Relaxed point defects in CaCu2O2 (I41/amd)

Each is one defect in a periodic cell, named by the atoms that it adds and removes. Nearby atoms may have rearranged, and its site needn't be the most stable one. Unless it was free, the lattice is the bulk crystal's, which may come from another functional.

Ca in place of one O atom (Ca11Cu20O19, charge +1, atomic moments summing to 0.7 μB), loosely relaxed in r2SCAN:
50
Lattice="0 0 9.4837 -7.871 -2.6237 4.7419 2.6237 -7.871 4.7419" pbc="T T T"
Ca -0.012 -1.177 1.162
O -0.032 -1.218 3.527
Ca -2.565 -1.304 3.603
Cu 0.009 -3.122 3.948
Cu -5.216 -2.501 4.888
Cu -0.01 -5.262 4.956
O -2.638 -6.499 5.816
Ca -2.577 -3.896 5.916
Ca -0.004 -1.354 5.935
O -2.39 -1.341 5.896
O 0.051 -3.672 5.962
O -5.043 -3.88 6.115
Cu 1.191 -6.539 6.987
Cu -3.984 -6.541 7.107
Cu -1.376 -6.544 7.149
Cu -1.867 -1.242 7.855
O -2.791 -9.184 8.199
O -2.408 -3.876 8.203
Ca 0.091 -4.025 8.277
Ca -5.324 -3.868 8.339
O -0.005 -1.086 8.318
O -0.02 -6.636 8.393
O -5.314 -6.352 8.415
Cu -2.694 -7.826 9.443
Cu -2.631 -5.233 9.439
Cu -2.603 -2.688 9.616
O -5.301 -9.124 10.496
O -0.02 -4.185 10.49
O -5.508 -3.903 10.639
Ca -0.106 -6.573 10.688
Ca -5.276 -6.475 10.713
O -2.713 -6.53 10.765
O -2.804 -1.319 10.849
Cu -1.38 -9.171 11.61
Cu -3.885 -3.901 11.608
Cu -3.914 -9.106 11.721
Cu -1.384 -3.954 11.7
Cu -6 -3.914 12.628
O -2.599 -9.117 13.024
Ca -2.725 -6.551 13.046
O -0.024 -6.51 13.042
O -2.659 -3.853 13.039
O -5.289 -6.569 13.063
Cu -5.26 -9.834 13.667
Cu -0.079 -7.784 14.389
Cu -5.225 -5.295 14.405
Cu -5.231 -7.831 14.717
Ca -2.605 -9.139 15.377
Cu -6.493 -6.599 16.44
Ca -5.295 -9.101 17.737

Ca in place of one Cu atom (Ca11Cu19O20, charge +1), loosely relaxed in r2SCAN:
50
Lattice="0 0 9.4837 -7.871 -2.6237 4.7419 2.6237 -7.871 4.7419" pbc="T T T"
Ca 0.032 -1.407 1.226
Cu 1.303 -3.925 2.416
O -0.38 -1.48 3.393
Ca -2.666 -1.318 3.59
Cu -0.05 -2.867 4.531
Cu -0.01 -5.356 4.841
Cu -5.261 -2.562 4.758
O -2.533 -6.513 5.824
Ca -2.546 -3.892 5.882
O -2.649 -1.28 5.923
O 0.101 -3.947 6.029
O -5.14 -3.866 6.054
Cu -3.915 -6.565 7.041
Cu 1.307 -6.571 7.065
Cu -1.278 -6.541 7.193
Cu -1.357 -1.329 7.232
Cu -3.974 -1.363 7.254
O -2.679 -9.185 8.137
O -2.491 -3.997 8.189
Ca -4.909 -4.083 8.286
Ca 0.06 -3.933 8.302
O 0.088 -6.708 8.43
O -5.183 -6.505 8.391
O -0.011 -1.46 8.469
Cu -2.66 -7.85 9.413
Cu -2.558 -2.664 9.483
Ca -7.402 -2.62 9.456
Cu -2.569 -5.249 9.559
O -5.291 -9.001 10.507
O -5.463 -3.617 10.509
O 0 -3.926 10.577
Ca -5.289 -6.609 10.68
Ca -0.045 -6.587 10.704
O -2.614 -1.312 10.745
O -2.717 -6.614 10.774
Cu -3.886 -9.211 11.667
Cu -3.992 -3.866 11.659
Cu -1.385 -3.941 11.799
Cu -6.51 -3.893 12.015
O -0.168 -6.557 12.946
O -5.207 -6.503 12.964
Ca -2.692 -6.41 13.019
O -2.752 -3.975 13.06
O -2.821 -9.518 13.153
Cu 0.01 -7.938 14.12
Cu -5.208 -5.134 14.201
Cu -5.313 -7.645 14.422
Ca -2.346 -9 15.387
O -5.576 -9.025 15.594
Ca -5.203 -9.139 17.761

Cu in place of one O atom (Ca10Cu21O19, charge +1), loosely relaxed in r2SCAN:
50
Lattice="0 0 9.4837 -7.871 -2.6237 4.7419 2.6237 -7.871 4.7419" pbc="T T T"
Ca 0.019 -1.288 1.209
O 0.017 -1.37 3.444
Ca -2.532 -1.354 3.585
Cu -0.056 -5.17 4.768
Cu -5.201 -2.651 4.751
Cu 0.016 -2.422 4.948
O -2.676 -6.687 5.851
O -2.548 -1.408 5.891
Ca -2.607 -3.934 5.964
O -5.301 -3.961 6.051
O 0.038 -3.875 6.091
Cu 1.107 -6.545 6.883
Cu -4.025 -6.656 7.095
Cu -1.434 -6.619 7.207
Cu -3.857 -1.386 7.182
Cu -1.304 -1.283 7.256
O -2.408 -9.22 8.19
O -2.565 -3.984 8.208
Ca 0.065 -4.143 8.34
Ca -5.329 -3.976 8.334
O -0.015 -6.616 8.376
O -5.303 -6.539 8.43
O 0.048 -1.048 8.475
Cu -2.529 -2.629 9.443
Cu -2.633 -7.913 9.462
Cu -2.684 -5.288 9.493
O -5.262 -9.003 10.564
O -0.036 -4.146 10.578
O -5.219 -3.983 10.635
Ca -0.21 -6.616 10.675
O -2.505 -1.314 10.745
O -2.747 -6.616 10.784
Ca -5.28 -6.529 10.764
Cu -3.769 -9.137 11.646
Cu 1.31 -4.044 11.817
Cu -3.889 -3.968 11.908
Cu -1.308 -3.982 11.889
Cu -6.456 -3.869 12.006
O -0.153 -6.5 12.963
O -2.621 -9.219 13.114
O -5.297 -6.728 13.107
Ca -2.705 -6.619 13.08
O -2.589 -3.911 13.201
Cu -5.256 -9.987 13.297
Cu 0.009 -7.839 14.215
Cu -5.294 -5.341 14.31
Cu -5.255 -8 14.632
Ca -2.398 -9.207 15.395
Cu -5.22 -10.256 15.488
Ca -5.313 -9.06 17.875

Cu in place of one O atom (Ca10Cu21O19, charge -1), loosely relaxed in r2SCAN:
50
Lattice="0 0 9.4837 -7.871 -2.6237 4.7419 2.6237 -7.871 4.7419" pbc="T T T"
Ca 0.036 -1.093 1.131
O 0.032 -1.589 3.309
Ca -2.469 -1.355 3.556
Cu -5.2 -2.616 4.655
Cu 0.016 -2.617 4.811
Cu -0.155 -5.266 4.98
O -2.672 -6.689 5.828
O -2.487 -1.406 5.865
O -5.334 -3.836 6.044
Ca -2.595 -3.815 5.992
O -0.013 -3.864 6.156
Cu 1.221 -6.539 7.033
Cu -4.034 -6.617 7.057
Cu -1.407 -6.603 7.148
Cu -3.742 -1.331 7.199
Cu -1.186 -1.22 7.323
O -2.197 -9.162 8.178
O -2.831 -3.998 8.209
Ca -5.278 -3.957 8.323
O -0.066 -6.674 8.385
O -5.339 -6.42 8.383
Ca 0.123 -4.158 8.406
Ca -5.606 -8.773 8.45
O 0.067 -1.946 8.612
Cu -2.542 -2.632 9.427
Cu -2.619 -7.915 9.456
Cu -2.717 -5.297 9.498
O -5.223 -9.018 10.579
O -0.094 -4.407 10.607
Ca -0.146 -6.719 10.692
O -5.277 -3.901 10.651
O -2.472 -1.31 10.731
O -2.782 -6.629 10.783
Ca -5.277 -6.406 10.766
Cu 1.316 -3.948 11.678
Cu -3.779 -9.089 11.781
Cu -1.37 -4.034 11.857
Cu -3.973 -3.924 11.959
Cu -6.572 -3.801 12.08
O -5.2 -6.553 13.03
O -0.2 -6.438 13.033
O -2.476 -9.051 13.131
Ca -2.704 -6.548 13.078
O -2.614 -3.907 13.213
Cu -5.175 -10.292 13.4
Cu -5.192 -8.134 14.146
Cu 0.013 -7.895 14.152
Cu -5.293 -5.244 14.323
Ca -2.463 -9.231 15.412
Cu -5.217 -9.979 15.637

Cu in place of one O atom (Ca10Cu21O19, charge -2, atomic moments summing to 0.7 μB), loosely relaxed in r2SCAN:
50
Lattice="0 0 9.4837 -7.871 -2.6237 4.7419 2.6237 -7.871 4.7419" pbc="T T T"
Ca 0.015 -1.148 1.109
O -0.002 -1.501 3.349
Ca -2.46 -1.377 3.567
O -2.598 -3.817 3.711
Cu -5.271 -2.624 4.61
Cu -0.109 -5.231 4.947
Cu 0.021 -2.524 4.88
O -2.538 -6.122 5.815
O -2.578 -1.411 5.891
O -5.42 -3.838 6.015
Ca -2.59 -3.793 6.004
O 0.094 -3.857 6.154
Cu -4.044 -6.661 6.849
Cu 1.184 -6.615 6.927
Cu -1.415 -6.548 7.184
Cu -3.775 -1.32 7.277
Cu -1.186 -1.173 7.337
O -2.194 -9.146 8.166
O -2.98 -3.989 8.203
Ca -5.357 -4.061 8.297
Ca -5.553 -8.749 8.414
O -0.029 -6.81 8.359
O -5.329 -6.418 8.356
Ca 0.279 -4.291 8.405
O -0.1 -2.177 8.681
Cu -2.6 -7.886 9.427
Cu -2.513 -2.609 9.353
Cu -2.715 -5.277 9.481
O -5.189 -9.102 10.559
O -0.134 -4.509 10.596
Ca -0.142 -6.792 10.691
Ca -5.262 -6.411 10.736
O -5.285 -4.024 10.674
O -2.488 -1.323 10.724
O -2.741 -6.616 10.771
Cu -3.769 -9.068 11.789
Cu -1.355 -4.041 11.857
Cu -4.048 -3.964 12.055
Cu -6.666 -3.778 12.203
O -5.144 -6.593 13.004
O -0.157 -6.436 13.021
Ca -2.692 -6.519 13.1
O -2.522 -8.915 13.189
Cu -5.217 -10.147 13.408
Cu 0.018 -7.878 14.167
Cu -5.313 -5.237 14.267
Cu -5.087 -8.004 14.463
Ca -2.428 -9.447 15.426
Cu -5.185 -10.019 15.659
Cu -6.465 -6.667 16.26

Cu in place of one Ca atom (Ca9Cu21O20, charge -1), relaxed in r2SCAN:
50
Lattice="0 0 9.4837 -7.871 -2.6237 4.7419 2.6237 -7.871 4.7419" pbc="T T T"
Ca 0.048 -1.517 1.178
Cu 1.215 -3.979 2.719
O 0.043 -1.388 3.528
Ca -2.635 -1.321 3.55
Cu 0.028 -5.286 4.841
Cu -0.077 -2.708 4.836
Cu -5.298 -2.579 4.814
O -2.622 -1.335 5.828
O -2.767 -6.48 5.906
O -5.313 -4.076 5.928
Ca -2.83 -3.978 5.925
O -0.519 -4.017 6.071
Cu 1.389 -6.646 7.008
Cu -1.261 -6.506 7.012
Cu -1.308 -1.434 7.133
Cu -3.842 -6.519 7.448
Ca 0.102 -4.05 8.244
O -2.985 -3.999 8.23
O -2.66 -9.101 8.27
O 0.07 -6.521 8.319
Ca -5.348 -4.038 8.331
O 0.057 -1.693 8.359
O -5.239 -6.562 8.724
Cu -2.729 -2.628 9.45
Cu -2.542 -7.797 9.601
Cu -2.641 -5.209 9.605
Cu -7.812 -2.668 9.564
O -5.175 -9.703 10.509
O -5.337 -3.404 10.5
Cu -5.249 -6.566 10.662
Ca 0.22 -6.516 10.668
O 0.138 -3.996 10.656
O -2.087 -6.483 10.827
O -2.635 -1.314 10.755
Cu -3.9 -9.159 11.733
Cu -6.602 -3.96 11.732
Cu -4.022 -3.865 11.722
Cu -1.368 -3.99 11.763
Cu -1.322 -9.083 11.859
O -5.244 -6.563 12.601
Ca -2.73 -6.459 12.99
O 0.383 -6.511 12.966
O -2.715 -3.983 13.05
O -2.675 -8.82 13.095
Cu -5.203 -7.96 13.884
Cu -5.296 -5.157 13.869
Cu 0.115 -7.864 14.204
O -5.169 -9.039 15.422
Ca -2.655 -8.967 15.394
Ca -5.136 -9.082 17.824

Cu in place of one Ca atom (Ca9Cu21O20, charge -2, atomic moments summing to 0.7 μB), relaxed in r2SCAN:
50
Lattice="0 0 9.4837 -7.871 -2.6237 4.7419 2.6237 -7.871 4.7419" pbc="T T T"
Ca 0.045 -1.551 1.166
Cu 1.067 -4.004 2.82
O -0.012 -1.396 3.545
Ca -2.627 -1.314 3.552
Cu 0.052 -5.306 4.892
Cu -0.097 -2.741 4.854
Cu -5.3 -2.545 4.87
O -2.619 -1.337 5.831
O -2.761 -6.449 5.87
Ca -2.861 -3.967 5.934
O -5.34 -4.074 5.963
O -0.563 -4.041 6.117
Cu 1.411 -6.675 6.987
Cu -1.228 -6.496 6.959
Cu -1.324 -1.453 7.173
Cu -3.71 -6.491 7.535
Ca 0.193 -4.09 8.244
O -3.07 -4.016 8.233
O -2.623 -9.095 8.292
O 0.076 -6.577 8.301
Ca -5.398 -4.111 8.331
O 0.077 -1.758 8.352
O -5.239 -6.572 8.708
Cu -2.758 -2.616 9.412
Cu -2.528 -7.765 9.618
Cu -2.673 -5.197 9.632
Cu -7.809 -2.703 9.614
O -5.151 -9.749 10.474
O -5.36 -3.358 10.461
O 0.144 -4.019 10.612
Cu -5.242 -6.574 10.661
Ca 0.249 -6.517 10.677
O -2.639 -1.319 10.755
O -2.043 -6.451 10.859
Cu -3.889 -9.131 11.698
Cu -6.61 -3.98 11.699
Cu -1.389 -3.985 11.698
Cu -4.052 -3.847 11.713
Cu -1.303 -9.053 11.896
O -5.242 -6.572 12.616
O 0.431 -6.497 12.978
Ca -2.785 -6.412 12.989
O -2.707 -3.942 13.027
O -2.693 -8.747 13.087
Cu -5.17 -8.095 13.799
Cu -5.312 -5.009 13.76
Cu 0.134 -7.889 14.167
Ca -2.65 -8.937 15.39
O -5.145 -9.048 15.457
Ca -5.101 -9.007 17.826
